Relaxed structures: Fm-3m Ag(100) on Fm-3m VN(100)

1 cell of Ag(100) on 1 of VN(100), with [01-1] along [011]; the film is strained by +0.4% and +0.4% in the plane and −0.6% along its normal. The learned potential PET-MAD placed the film on the substrate, for up to three pairs of terminations. DFT then relaxed up to 6 Å on each side of the interface, with the rest of the substrate held and the rest of the film rigid, and the same atoms of each slab alone.

The interface (Ag6N6V6), relaxed in r2SCAN+rVV10:
18
Lattice="2.8987 0 0 0 2.8987 0 0 0 35.84" pbc="T T F"
N 0.005 0.003 6.511
V 1.45 1.45 6.76
V 0.002 2.895 8.561
N 1.453 1.447 8.672
N 0 0 10.707
V 1.449 1.449 10.707
V 0.011 2.896 12.687
N 1.452 1.448 12.776
N 0.005 0.001 14.814
V 1.454 1.451 14.91
V 0.008 2.896 16.768
N 1.458 1.45 16.962
Ag 1.456 1.389 19.34
Ag 0.007 2.841 21.337
Ag 1.457 1.39 23.379
Ag 0.008 2.837 25.429
Ag 1.454 1.386 27.465
Ag 0.004 2.837 29.46

The strained slab of Fm-3m Ag(100) alone (Ag6), relaxed in r2SCAN+rVV10:
6
Lattice="2.8987 0 0 0 2.8987 0 0 0 24" pbc="T T F"
Ag 1.439 1.186 6.961
Ag 2.889 2.635 8.938
Ag 1.44 1.185 10.964
Ag 2.89 2.635 13.013
Ag 1.437 1.183 15.049
Ag 2.886 2.634 17.044
